Relaxed surfaces of Zr8O3N2 (C2/m)

Miller indices refer to the conventional cell with roughly a = 10.6 Å, b = 6.5 Å, c = 5.7 Å, beta = 90.3°. A slab's termination, or an adsorbate's site, needn't be the most stable one. Unless it was free, the lattice is the bulk crystal's, which may come from another functional.

A (100) slab with N added as an adsorbate (9 N, 12 O and 32 Zr atoms), relaxed in RPBE with the first 37 atoms held:
53
Lattice="5.7125 0 0 0 13.0795 0 0 0 25.6109" pbc="T T F"
O 0.003 6.54 6.398
O 2.806 1.663 6.649
O 2.806 11.416 6.649
Zr 3.815 0 7.514
Zr 0.802 4.992 7.539
Zr 0.802 8.088 7.539
Zr 3.845 3.211 7.637
Zr 3.849 6.54 7.62
Zr 3.845 9.869 7.637
Zr 0.997 1.626 7.693
Zr 0.997 11.454 7.693
N 0.033 3.287 8.844
N 0.033 9.793 8.844
N 0.001 0 8.935
N 0.01 6.54 9.012
Zr 1.93 0 10.196
Zr 4.832 1.637 10.157
Zr 1.862 3.284 10.155
Zr 4.836 4.897 10.191
Zr 1.929 6.54 10.168
Zr 4.836 8.183 10.191
Zr 1.862 9.796 10.155
Zr 4.832 11.443 10.157
O 2.886 1.677 11.555
O 0.03 3.262 11.555
O 2.886 4.877 11.555
O 2.886 8.203 11.555
O 0.03 9.818 11.555
O 2.886 11.402 11.555
Zr 3.842 0 12.915
Zr 0.936 4.897 12.92
Zr 3.843 6.54 12.943
Zr 0.936 8.183 12.92
Zr 0.941 1.637 12.954
Zr 3.91 3.284 12.956
Zr 3.91 9.796 12.956
Zr 0.941 11.443 12.954
N 0.059 0.009 14.173
N 0.062 6.569 14.247
N 0.05 3.283 14.255
N 0.035 9.785 14.296
Zr 4.795 1.647 15.423
Zr 4.776 11.474 15.408
Zr 1.901 3.158 15.535
Zr 4.92 4.972 15.515
Zr 1.938 0.01 15.607
Zr 4.98 8.072 15.605
Zr 2.017 6.557 15.669
Zr 1.846 9.926 15.675
O 2.984 1.662 16.489
O 2.996 11.466 16.523
O 3.886 6.465 16.59
N 1.104 8.19 16.559

A (100) slab with N added as an adsorbate (9 N, 12 O and 32 Zr atoms), relaxed in RPBE with the first 37 atoms held:
53
Lattice="5.7125 0 0 0 13.0795 0 0 0 25.6109" pbc="T T F"
O 0.003 6.54 6.398
O 2.806 1.663 6.649
O 2.806 11.416 6.649
Zr 3.815 0 7.514
Zr 0.802 4.992 7.539
Zr 0.802 8.088 7.539
Zr 3.845 3.211 7.637
Zr 3.849 6.54 7.62
Zr 3.845 9.869 7.637
Zr 0.997 1.626 7.693
Zr 0.997 11.454 7.693
N 0.033 3.287 8.844
N 0.033 9.793 8.844
N 0.001 0 8.935
N 0.01 6.54 9.012
Zr 1.93 0 10.196
Zr 4.832 1.637 10.157
Zr 1.862 3.284 10.155
Zr 4.836 4.897 10.191
Zr 1.929 6.54 10.168
Zr 4.836 8.183 10.191
Zr 1.862 9.796 10.155
Zr 4.832 11.443 10.157
O 2.886 1.677 11.555
O 0.03 3.262 11.555
O 2.886 4.877 11.555
O 2.886 8.203 11.555
O 0.03 9.818 11.555
O 2.886 11.402 11.555
Zr 3.842 0 12.915
Zr 0.936 4.897 12.92
Zr 3.843 6.54 12.943
Zr 0.936 8.183 12.92
Zr 0.941 1.637 12.954
Zr 3.91 3.284 12.956
Zr 3.91 9.796 12.956
Zr 0.941 11.443 12.954
N 0.052 6.547 14.072
N 0.068 13.078 14.182
N 0.039 3.29 14.314
N 0.024 9.784 14.266
Zr 4.78 1.599 15.41
Zr 4.781 11.447 15.421
Zr 4.743 4.994 15.547
Zr 4.941 8.093 15.544
Zr 1.922 9.873 15.483
Zr 1.99 3.215 15.593
Zr 1.88 6.491 15.587
Zr 1.958 13.048 15.616
N 2.862 4.881 16.418
O 2.989 1.588 16.478
O 2.97 11.395 16.472
O 0.012 6.53 16.675

A (100) slab (8 N, 12 O and 32 Zr atoms), relaxed in RPBE with the first 37 atoms held:
52
Lattice="5.7125 0 0 0 13.0795 0 0 0 25.6109" pbc="T T F"
O 0.003 6.54 6.398
O 2.806 1.663 6.649
O 2.806 11.416 6.649
Zr 3.815 0 7.514
Zr 0.802 4.992 7.539
Zr 0.802 8.088 7.539
Zr 3.845 3.211 7.637
Zr 3.849 6.54 7.62
Zr 3.845 9.869 7.637
Zr 0.997 1.626 7.693
Zr 0.997 11.454 7.693
N 0.033 3.287 8.844
N 0.033 9.793 8.844
N 0.001 0 8.935
N 0.01 6.54 9.012
Zr 1.93 0 10.196
Zr 4.832 1.637 10.157
Zr 1.862 3.284 10.155
Zr 4.836 4.897 10.191
Zr 1.929 6.54 10.168
Zr 4.836 8.183 10.191
Zr 1.862 9.796 10.155
Zr 4.832 11.443 10.157
O 2.886 1.677 11.555
O 0.03 3.262 11.555
O 2.886 4.877 11.555
O 2.886 8.203 11.555
O 0.03 9.818 11.555
O 2.886 11.402 11.555
Zr 3.842 0 12.915
Zr 0.936 4.897 12.92
Zr 3.843 6.54 12.943
Zr 0.936 8.183 12.92
Zr 0.941 1.637 12.954
Zr 3.91 3.284 12.956
Zr 3.91 9.796 12.956
Zr 0.941 11.443 12.954
N 0.053 0 14.18
N 0.069 6.54 14.197
N 0.04 3.292 14.268
N 0.04 9.788 14.268
Zr 4.794 1.642 15.417
Zr 4.795 11.437 15.416
Zr 1.908 3.167 15.51
Zr 4.941 5.015 15.54
Zr 2.096 6.54 15.477
Zr 4.94 8.065 15.54
Zr 1.909 9.911 15.51
Zr 1.947 0 15.587
O 2.988 1.66 16.476
O 2.988 11.419 16.476
O 3.91 6.54 16.601

A (100) slab with OH added as an adsorbate (1 H, 16 N, 25 O and 64 Zr atoms), relaxed in RPBE with the first 58 atoms held:
106
Lattice="11.425 0 0 0 13.0795 0 0 0 25.6109" pbc="T T F"
O 0.001 6.54 6.398
O 5.713 6.54 6.398
O 2.806 1.663 6.649
O 8.519 1.663 6.649
O 2.806 11.416 6.649
O 8.519 11.416 6.649
Zr 3.816 0 7.514
Zr 9.528 0 7.514
Zr 0.802 4.992 7.539
Zr 6.514 4.992 7.539
Zr 0.802 8.088 7.539
Zr 6.514 8.088 7.539
Zr 3.845 3.21 7.637
Zr 9.557 3.21 7.637
Zr 3.849 6.54 7.62
Zr 9.561 6.54 7.62
Zr 3.845 9.869 7.637
Zr 9.557 9.869 7.637
Zr 0.997 1.626 7.693
Zr 6.71 1.626 7.693
Zr 0.997 11.454 7.693
Zr 6.71 11.454 7.693
N 0.033 3.287 8.844
N 5.745 3.287 8.844
N 0.033 9.793 8.844
N 5.745 9.793 8.844
N 0.001 0 8.936
N 5.714 0 8.936
N 0.009 6.54 9.013
N 5.722 6.54 9.013
Zr 1.93 0 10.195
Zr 7.643 0 10.195
Zr 4.831 1.636 10.158
Zr 10.544 1.636 10.158
Zr 1.862 3.284 10.155
Zr 7.575 3.284 10.155
Zr 4.835 4.896 10.191
Zr 10.548 4.896 10.191
Zr 1.929 6.54 10.167
Zr 7.641 6.54 10.167
Zr 4.835 8.183 10.191
Zr 10.548 8.183 10.191
Zr 1.862 9.796 10.155
Zr 7.575 9.796 10.155
Zr 4.831 11.443 10.158
Zr 10.544 11.443 10.158
O 2.886 1.677 11.555
O 8.599 1.677 11.555
O 0.03 3.262 11.555
O 5.742 3.262 11.555
O 2.886 4.877 11.555
O 8.599 4.877 11.555
O 2.886 8.203 11.555
O 8.599 8.203 11.555
O 0.03 9.817 11.555
O 5.742 9.817 11.555
O 2.886 11.403 11.555
O 8.599 11.403 11.555
Zr 3.839 0.003 12.909
Zr 6.655 1.63 12.947
Zr 0.931 4.899 12.925
Zr 6.656 4.892 12.925
Zr 9.55 6.544 12.945
Zr 0.936 8.189 12.922
Zr 6.649 8.179 12.914
Zr 3.908 9.794 12.95
Zr 9.555 13.076 12.915
Zr 0.936 1.629 12.951
Zr 3.911 3.286 12.957
Zr 9.623 3.276 12.951
Zr 3.848 6.536 12.958
Zr 9.624 9.796 12.956
Zr 0.943 11.441 12.957
Zr 6.652 11.439 12.952
N 5.781 6.538 14.098
N 0.046 6.551 14.101
N 0.055 13.072 14.176
N 5.774 13.073 14.169
N 0.025 3.279 14.266
N 5.746 3.285 14.276
N 0.025 9.788 14.268
N 5.739 9.794 14.257
Zr 4.777 1.609 15.398
Zr 10.49 1.619 15.424
Zr 10.488 11.445 15.42
Zr 4.772 11.456 15.419
Zr 1.905 3.23 15.484
Zr 7.641 3.208 15.481
Zr 4.911 4.998 15.529
Zr 10.634 4.984 15.546
Zr 1.915 6.51 15.494
Zr 7.6 6.533 15.521
Zr 1.93 9.879 15.487
Zr 7.642 9.864 15.47
Zr 1.949 0.024 15.601
Zr 4.97 8.116 15.562
Zr 10.704 8.079 15.588
Zr 7.671 13.074 15.6
O 3.003 1.671 16.465
O 8.675 1.652 16.469
O 2.966 11.425 16.467
O 8.675 11.41 16.463
O 0.04 6.488 16.721
O 5.731 6.574 16.707
O 3.003 4.877 16.765
H 2.984 4.876 17.739

A (100) slab with OH added as an adsorbate (1 H, 16 N, 25 O and 64 Zr atoms), relaxed in RPBE with the first 58 atoms held:
106
Lattice="11.425 0 0 0 13.0795 0 0 0 25.6109" pbc="T T F"
O 0.001 6.54 6.398
O 5.713 6.54 6.398
O 2.806 1.663 6.649
O 8.519 1.663 6.649
O 2.806 11.416 6.649
O 8.519 11.416 6.649
Zr 3.816 0 7.514
Zr 9.528 0 7.514
Zr 0.802 4.992 7.539
Zr 6.514 4.992 7.539
Zr 0.802 8.088 7.539
Zr 6.514 8.088 7.539
Zr 3.845 3.21 7.637
Zr 9.557 3.21 7.637
Zr 3.849 6.54 7.62
Zr 9.561 6.54 7.62
Zr 3.845 9.869 7.637
Zr 9.557 9.869 7.637
Zr 0.997 1.626 7.693
Zr 6.71 1.626 7.693
Zr 0.997 11.454 7.693
Zr 6.71 11.454 7.693
N 0.033 3.287 8.844
N 5.745 3.287 8.844
N 0.033 9.793 8.844
N 5.745 9.793 8.844
N 0.001 0 8.936
N 5.714 0 8.936
N 0.009 6.54 9.013
N 5.722 6.54 9.013
Zr 1.93 0 10.195
Zr 7.643 0 10.195
Zr 4.831 1.636 10.158
Zr 10.544 1.636 10.158
Zr 1.862 3.284 10.155
Zr 7.575 3.284 10.155
Zr 4.835 4.896 10.191
Zr 10.548 4.896 10.191
Zr 1.929 6.54 10.167
Zr 7.641 6.54 10.167
Zr 4.835 8.183 10.191
Zr 10.548 8.183 10.191
Zr 1.862 9.796 10.155
Zr 7.575 9.796 10.155
Zr 4.831 11.443 10.158
Zr 10.544 11.443 10.158
O 2.886 1.677 11.555
O 8.599 1.677 11.555
O 0.03 3.262 11.555
O 5.742 3.262 11.555
O 2.886 4.877 11.555
O 8.599 4.877 11.555
O 2.886 8.203 11.555
O 8.599 8.203 11.555
O 0.03 9.817 11.555
O 5.742 9.817 11.555
O 2.886 11.403 11.555
O 8.599 11.403 11.555
Zr 9.554 -0.001 12.914
Zr 0.941 4.899 12.915
Zr 6.65 4.902 12.917
Zr 3.836 6.537 12.936
Zr 9.559 6.54 12.935
Zr 0.939 8.185 12.919
Zr 6.645 8.182 12.916
Zr 3.845 13.075 12.909
Zr 0.942 1.633 12.95
Zr 6.648 1.639 12.958
Zr 3.906 3.272 12.97
Zr 9.632 3.288 12.951
Zr 3.906 9.797 12.956
Zr 9.621 9.797 12.953
Zr 0.941 11.443 12.955
Zr 6.648 11.441 12.951
N 0.051 6.54 14.093
N 5.748 6.541 14.093
N 0.055 0.004 14.179
N 5.759 0.006 14.177
N 0.03 3.282 14.252
N 5.739 3.286 14.258
N 0.027 9.79 14.266
N 5.731 9.788 14.27
Zr 4.77 1.635 15.447
Zr 10.474 1.637 15.424
Zr 4.773 11.46 15.42
Zr 10.494 11.452 15.417
Zr 1.904 3.207 15.459
Zr 7.649 3.206 15.497
Zr 1.922 6.54 15.498
Zr 7.648 6.559 15.468
Zr 1.927 9.869 15.477
Zr 7.64 9.863 15.465
Zr 1.96 0.001 15.598
Zr 4.988 4.978 15.579
Zr 10.666 4.979 15.563
Zr 4.972 8.075 15.573
Zr 10.686 8.082 15.568
Zr 7.68 13.054 15.559
O 8.642 1.632 16.478
O 2.946 1.681 16.476
O 2.963 11.417 16.466
O 8.685 11.409 16.455
O 0.058 6.526 16.708
O 5.829 6.532 16.712
O 5.732 3.265 16.876
H 5.737 3.211 17.846

A (101) slab with OH added as an adsorbate (1 H, 8 N, 13 O and 32 Zr atoms), relaxed in RPBE with the first 26 atoms held:
54
Lattice="6.5398 0 0 0 12.0792 0 0 0 24.9317" pbc="T T F"
O 3.27 4.757 7.115
Zr 0 0.184 7.259
O 1.66 10.682 7.277
O 4.88 10.682 7.277
Zr 3.27 0.2 7.421
Zr 1.652 6.357 7.389
Zr 4.888 6.357 7.389
N 0 2.154 7.489
Zr 1.737 3.207 7.715
Zr 4.803 3.207 7.715
Zr 3.27 9.081 7.698
Zr 0 9.083 7.767
N 0 7.013 8.665
N 3.27 7.104 8.749
Zr 3.27 5.028 9.702
Zr 0 5.068 9.774
Zr 1.649 10.936 9.811
Zr 4.891 10.936 9.811
O 1.615 3.304 9.949
O 4.925 3.304 9.949
Zr 0 1.57 10.036
O 0 9.316 10.041
Zr 3.27 1.589 10.182
Zr 1.645 7.745 10.154
Zr 4.895 7.745 10.154
N 3.27 11.6 11.184
N 0 11.774 11.234
Zr 0 9.703 12.245
Zr 1.623 3.569 12.288
Zr 4.917 3.57 12.288
Zr 3.271 9.684 12.296
O 3.27 1.976 12.367
O 1.61 7.987 12.476
O 4.93 7.987 12.474
Zr 1.622 0.348 12.611
Zr 4.918 0.348 12.611
Zr 3.27 6.288 12.72
Zr 0 6.281 12.771
N 0 4.19 13.727
N 3.27 4.266 13.826
Zr 3.27 2.093 14.597
Zr 0 2.217 14.745
Zr 1.623 8.147 14.769
Zr 4.916 8.147 14.768
Zr 0 11.068 14.962
O 1.627 0.53 15.094
O 4.914 0.53 15.094
Zr 1.662 4.945 15.122
Zr 4.878 4.945 15.122
O 0 6.594 15.224
Zr 3.27 10.921 15.245
N 3.27 8.983 15.757
O 3.27 5.172 16.664
H 3.271 4.503 17.368

A (101) slab with CO added as an adsorbate (1 C, 8 N, 13 O and 32 Zr atoms), relaxed in RPBE with the first 26 atoms held:
54
Lattice="6.5398 0 0 0 12.0792 0 0 0 24.9317" pbc="T T F"
O 3.27 4.757 7.115
Zr 0 0.184 7.259
O 1.66 10.682 7.277
O 4.88 10.682 7.277
Zr 3.27 0.2 7.421
Zr 1.652 6.357 7.389
Zr 4.888 6.357 7.389
N 0 2.154 7.489
Zr 1.737 3.207 7.715
Zr 4.803 3.207 7.715
Zr 3.27 9.081 7.698
Zr 0 9.083 7.767
N 0 7.013 8.665
N 3.27 7.104 8.749
Zr 3.27 5.028 9.702
Zr 0 5.068 9.774
Zr 1.649 10.936 9.811
Zr 4.891 10.936 9.811
O 1.615 3.304 9.949
O 4.925 3.304 9.949
Zr 0 1.57 10.036
O 0 9.316 10.041
Zr 3.27 1.589 10.182
Zr 1.645 7.745 10.154
Zr 4.895 7.745 10.154
N 3.27 11.6 11.184
N 0 11.767 11.249
Zr 1.623 3.559 12.269
Zr 4.917 3.559 12.269
Zr 0 9.712 12.256
O 3.27 1.991 12.362
Zr 3.27 9.728 12.369
O 1.638 7.958 12.501
O 4.901 7.958 12.501
Zr 1.619 0.374 12.624
Zr 4.921 0.374 12.624
Zr 3.27 6.216 12.692
Zr 0 6.252 12.761
N 0 4.158 13.688
N 3.27 4.238 13.781
Zr 3.27 2.169 14.621
N 3.27 9.316 14.567
Zr 0 2.219 14.745
Zr 1.629 8.031 14.763
Zr 4.911 8.03 14.763
Zr 0 11.13 15.03
Zr 1.639 4.962 15.084
Zr 4.901 4.962 15.084
O 1.599 0.618 15.158
O 4.941 0.617 15.158
Zr 3.269 11.158 15.159
O 0 6.512 15.267
C 3.27 6.637 15.626
O 3.27 5.489 16.459

A (101) slab with CO added as an adsorbate (1 C, 8 N, 13 O and 32 Zr atoms), relaxed in RPBE with the first 26 atoms held:
54
Lattice="6.5398 0 0 0 12.0792 0 0 0 24.9317" pbc="T T F"
O 3.27 4.757 7.115
Zr 0 0.184 7.259
O 1.66 10.682 7.277
O 4.88 10.682 7.277
Zr 3.27 0.2 7.421
Zr 1.652 6.357 7.389
Zr 4.888 6.357 7.389
N 0 2.154 7.489
Zr 1.737 3.207 7.715
Zr 4.803 3.207 7.715
Zr 3.27 9.081 7.698
Zr 0 9.083 7.767
N 0 7.013 8.665
N 3.27 7.104 8.749
Zr 3.27 5.028 9.702
Zr 0 5.068 9.774
Zr 1.649 10.936 9.811
Zr 4.891 10.936 9.811
O 1.615 3.304 9.949
O 4.925 3.304 9.949
Zr 0 1.57 10.036
O 0 9.316 10.041
Zr 3.27 1.589 10.182
Zr 1.645 7.745 10.154
Zr 4.895 7.745 10.154
N 3.27 11.6 11.184
N 0.006 11.772 11.258
Zr 1.637 3.564 12.267
Zr 4.912 3.564 12.267
Zr 6.527 9.688 12.274
O 3.277 1.987 12.387
O 1.648 7.957 12.443
Zr 3.244 9.705 12.405
O 4.863 7.975 12.48
Zr 1.644 0.358 12.603
Zr 4.928 0.36 12.624
Zr 3.261 6.246 12.648
Zr 0.01 6.301 12.748
N 0.007 4.19 13.659
N 3.281 4.29 13.749
N 3.212 9.191 14.627
Zr 3.286 2.237 14.664
Zr 6.536 2.251 14.715
Zr 5.007 8.151 14.783
Zr 1.382 8.247 14.887
Zr 4.927 4.948 15.02
Zr 1.633 4.957 15.019
Zr 0.1 11.21 15.106
O 1.779 0.53 15.194
O 4.963 0.676 15.166
O 0.011 6.444 15.217
Zr 3.452 11.115 15.184
C 6.519 9.274 16.13
O 5.329 10.008 16.368

A (110) slab (8 N, 12 O and 32 Zr atoms), relaxed in r2SCAN:
52
Lattice="6.1756 0 0 -0.0537 11.3261 0 0 0 26.0433" pbc="T T F"
O 5.988 0.303 7.55
Zr 1.065 1.707 8.299
Zr 4.197 0.959 8.357
Zr 4.194 6.694 8.428
Zr 1.13 7.465 8.446
N 2.35 0.028 8.894
O 5.408 2.823 8.899
N 2.319 5.683 8.883
O 5.34 8.51 8.879
Zr 3.38 3.815 9.533
Zr 0.31 4.731 9.55
Zr 0.228 10.419 9.482
Zr 3.258 9.42 9.573
Zr 2.457 0.913 10.981
Zr 5.612 1.863 11.009
Zr 2.455 6.558 11.008
Zr 5.597 7.513 11.019
N 0.452 5.622 11.605
N 0.412 11.281 11.562
O 3.587 2.841 11.667
O 3.544 8.499 11.692
Zr 1.583 3.815 12.291
Zr 4.739 4.76 12.335
Zr 1.531 9.474 12.268
Zr 4.705 10.424 12.317
O 2.751 5.648 13.039
O 2.7 11.308 13.005
Zr 0.765 0.87 13.708
Zr 0.746 6.533 13.726
Zr 3.922 1.816 13.752
Zr 3.92 7.483 13.775
N 5.052 0.009 14.438
O 1.917 2.79 14.376
O 1.907 8.457 14.351
N 5.039 5.676 14.481
Zr 6.069 3.768 15.034
Zr 6.029 9.444 15.024
Zr 2.996 10.399 15.035
Zr 3.047 4.717 15.062
Zr 5.194 0.899 16.494
Zr 2.124 1.815 16.51
Zr 2.193 7.537 16.47
Zr 5.223 6.538 16.562
O 0.097 2.807 17.144
N 3.155 5.602 17.149
O 0.11 8.446 17.165
N 3.132 11.274 17.16
Zr 4.321 9.491 17.597
Zr 1.257 10.262 17.615
Zr 4.44 3.924 17.744
Zr 1.307 4.672 17.686
O 5.692 5.328 18.493

A (10-1) slab (10 N, 15 O and 40 Zr atoms), relaxed in r2SCAN with the first 26 atoms held:
65
Lattice="6.4897 0 0 0 11.9098 0 0 0 26.5287" pbc="T T F"
O 0 2.665 11.533
O 1.655 8.62 11.533
O 4.835 8.62 11.533
Zr 0 4.737 12.497
Zr 3.245 4.736 12.532
Zr 1.635 10.716 12.597
Zr 4.854 10.716 12.597
N 0 0.278 12.801
N 3.245 0.43 12.764
Zr 1.609 1.901 12.968
Zr 4.88 1.901 12.968
Zr 0 7.881 13.033
Zr 3.245 7.881 13.068
O 1.59 3.997 14.032
O 4.9 3.997 14.032
O 3.245 9.952 14.032
Zr 0 0.114 15.03
Zr 3.245 0.114 14.995
Zr 1.609 6.094 15.096
Zr 4.88 6.094 15.096
N 3.245 7.565 15.3
N 0 7.717 15.262
Zr 3.245 3.259 15.532
Zr 1.635 9.189 15.466
Zr 4.854 9.189 15.466
Zr 0 3.258 15.567
Zr 0 1.979 7.639
N 3.245 9.616 7.636
Zr 3.245 1.996 7.721
Zr 1.638 8.09 7.713
Zr 4.851 8.09 7.713
N 0 9.514 7.662
Zr 1.624 11.137 8.04
Zr 4.865 11.137 8.04
Zr 0 5.096 8.064
Zr 3.245 5.198 8.059
O 1.579 1.307 9.05
O 4.911 1.307 9.05
O 3.245 7.305 9.08
Zr 3.245 9.379 10.035
Zr 1.626 3.406 10.105
Zr 4.864 3.406 10.105
Zr 0 9.345 10.06
N 0 5.046 10.24
N 3.245 4.907 10.279
Zr 0 0.595 10.543
Zr 3.245 0.634 10.531
Zr 1.632 6.533 10.469
Zr 4.857 6.533 10.469
O 0 5.349 16.544
O 1.709 11.338 16.517
O 4.781 11.338 16.517
Zr 0 7.355 17.543
Zr 1.634 1.468 17.603
Zr 4.856 1.468 17.603
Zr 3.245 7.415 17.599
Zr 0 10.537 17.744
N 0 3.004 17.94
N 3.245 3.22 17.927
Zr 1.608 4.531 17.908
Zr 4.882 4.531 17.908
Zr 3.245 10.606 18.092
O 1.646 6.47 18.646
O 4.844 6.47 18.646
O 3.245 0.587 18.714

A (210) slab (12 N, 18 O and 48 Zr atoms), relaxed in r2SCAN:
78
Lattice="5.6631 0 0 0.0586 16.7002 0 0 0 27.2919" pbc="T T F"
Zr 3.874 5.914 7.747
O 2.726 4.201 7.796
Zr 3.763 14.255 7.853
O 5.556 10.859 8.524
N 5.682 15.028 8.489
Zr 0.936 4.798 8.638
N 0.055 6.857 8.572
Zr 0.684 12.893 8.568
Zr 4.546 0.31 8.702
Zr 4.795 8.821 8.735
Zr 3.8 3.436 9.541
Zr 1.822 15.76 9.515
O 2.786 1.159 9.625
Zr 1.955 7.532 9.567
O 2.873 9.608 9.583
Zr 3.798 11.699 9.643
N 0.019 4.107 10.539
Zr 0.947 10.427 10.54
O 5.648 0.015 10.562
Zr 0.92 2.097 10.597
Zr 4.779 6.233 10.611
N 5.667 12.543 10.642
Zr 4.776 14.587 10.65
Zr 1.905 13.308 11.541
Zr 1.863 4.956 11.553
O 2.848 7.054 11.64
O 2.843 15.457 11.602
Zr 3.821 0.853 11.685
Zr 3.833 9.183 11.672
N 0.062 9.97 12.545
Zr 4.793 3.723 12.599
O 0.053 5.83 12.627
Zr 4.81 12.055 12.605
Zr 0.953 16.285 12.635
N 0.006 1.692 12.665
Zr 0.927 7.938 12.655
Zr 1.906 2.453 13.585
O 2.878 4.589 13.631
Zr 1.876 10.803 13.57
Zr 3.875 6.681 13.722
O 2.873 12.896 13.661
Zr 3.845 15.032 13.707
Zr 4.824 9.546 14.637
N 0.082 15.792 14.627
Zr 4.798 1.199 14.657
Zr 0.941 5.43 14.687
N 0.026 7.515 14.746
O 5.698 11.655 14.665
Zr 0.958 13.761 14.693
Zr 1.918 8.301 15.62
Zr 1.93 16.631 15.607
O 2.908 2.028 15.69
O 2.903 10.431 15.652
Zr 3.888 12.529 15.739
Zr 3.846 4.177 15.751
Zr 0.975 2.897 16.642
N 0.084 4.942 16.65
O 0.044 0.769 16.73
Zr 0.972 11.252 16.681
Zr 4.831 15.388 16.695
Zr 4.804 7.058 16.752
N 0.069 13.377 16.753
Zr 1.953 5.785 17.649
O 2.878 7.876 17.709
Zr 3.796 9.952 17.725
O 2.965 16.325 17.667
Zr 3.929 1.725 17.777
Zr 1.951 14.049 17.751
Zr 1.146 0.475 18.59
Zr 0.956 8.663 18.557
Zr 5.067 4.592 18.724
N 5.696 10.628 18.72
Zr 4.815 12.687 18.654
N 0.069 2.457 18.803
O 0.195 6.626 18.768
Zr 1.988 3.229 19.439
Zr 1.877 11.571 19.545
O 3.025 13.284 19.496

A (10-1) slab (10 N, 15 O and 40 Zr atoms), relaxed in r2SCAN with the first 20 atoms held:
65
Lattice="6.4897 0 0 0 11.9098 0 0 0 27.4922" pbc="T T F"
Zr 0 0.593 11.533
Zr 3.245 0.594 11.498
O 0 2.665 12.497
O 1.655 8.62 12.497
O 4.835 8.62 12.497
Zr 0 4.737 13.46
Zr 3.245 4.736 13.496
Zr 1.635 10.716 13.561
Zr 4.854 10.716 13.561
N 3.245 0.43 13.727
N 0 0.278 13.765
Zr 1.609 1.901 13.932
Zr 4.88 1.901 13.932
Zr 0 7.881 13.997
Zr 3.245 7.881 14.032
O 1.59 3.997 14.995
O 4.9 3.997 14.995
O 3.245 9.952 14.995
Zr 0 0.114 15.994
Zr 3.245 0.114 15.959
O 0 0.144 7.821
Zr 0 2.044 8.422
N 0 9.392 8.631
N 3.245 9.641 8.589
Zr 1.651 8.078 8.7
Zr 4.838 8.078 8.7
Zr 3.245 2.113 8.758
Zr 1.611 11.14 8.913
Zr 4.879 11.14 8.913
Zr 0 5.147 9.034
Zr 3.245 5.197 9.021
O 1.531 1.275 9.996
O 4.958 1.275 9.996
O 3.245 7.323 10.084
Zr 0 9.39 11
Zr 3.245 9.411 10.999
Zr 1.626 3.401 11.08
Zr 4.863 3.401 11.08
N 3.245 4.901 11.25
N 0 5.051 11.207
Zr 1.634 6.531 11.443
Zr 4.856 6.531 11.443
Zr 1.61 6.089 16.048
Zr 4.88 6.089 16.048
N 3.245 7.56 16.301
N 0 7.709 16.279
Zr 1.626 9.201 16.43
Zr 4.864 9.201 16.43
Zr 0 3.253 16.513
Zr 3.245 3.294 16.5
O 0 5.345 17.519
O 1.663 11.32 17.472
O 4.827 11.32 17.472
Zr 1.616 1.465 18.479
Zr 4.873 1.465 18.479
Zr 0 7.356 18.525
Zr 3.245 7.436 18.569
Zr 0 10.625 18.787
Zr 3.245 10.647 18.839
N 0 3.021 18.897
N 3.245 3.105 18.916
Zr 1.61 4.511 18.88
Zr 4.879 4.511 18.88
O 1.651 6.47 19.604
O 4.839 6.47 19.604

A (31-1) slab (8 N, 12 O and 32 Zr atoms), relaxed in r2SCAN:
52
Lattice="8.3593 0 0 1.2976 8.5149 0 0 0 25.5344" pbc="T T F"
Zr 4.819 1.621 7.729
O 8.058 5.709 8.095
Zr 2.25 6.551 8.055
Zr 6.099 4.774 8.173
N 4 5.459 8.152
O 8.365 0.044 8.526
Zr 2.018 0.914 8.806
Zr 7.63 7.603 8.909
N 5.429 2.908 9.267
Zr 3.34 3.806 9.33
O 1.223 2.869 9.369
Zr 7.466 1.941 9.462
Zr 4.684 6.741 9.9
Zr 8.775 4.916 10.117
Zr 4.689 1.197 10.666
O 2.553 0.291 10.789
N 6.704 0.259 10.774
Zr 1.737 7.792 10.824
Zr 5.905 4.073 11.18
O 3.84 3.185 11.457
Zr 1.706 2.279 11.631
N 0.967 6.088 12
Zr 7.259 7.048 11.962
O 5.106 6.048 12.11
Zr 2.956 5.147 12.208
Zr 7.184 1.447 12.597
Zr 4.266 8.107 12.938
Zr 8.494 4.408 13.327
O 6.345 3.506 13.424
N 2.124 3.466 13.534
Zr 4.191 2.507 13.573
Zr 1.385 7.275 13.903
O 7.61 6.37 14.078
Zr 5.545 5.482 14.354
O 7.6 0.749 14.745
Zr 1.354 1.763 14.711
N 3.449 0.781 14.761
Zr 6.761 8.357 14.868
Zr 2.675 4.639 15.417
Zr 6.766 2.814 15.634
Zr 3.984 7.614 16.072
Zr 8.11 5.748 16.204
O 1.868 6.686 16.166
N 6.021 6.646 16.268
Zr 3.821 1.952 16.625
Zr 8.135 0.126 16.729
O 1.788 0.996 17.008
O 3.392 3.846 17.439
N 7.451 4.095 17.382
Zr 5.351 4.78 17.362
Zr 0.841 3.004 17.479
Zr 6.631 7.933 17.806
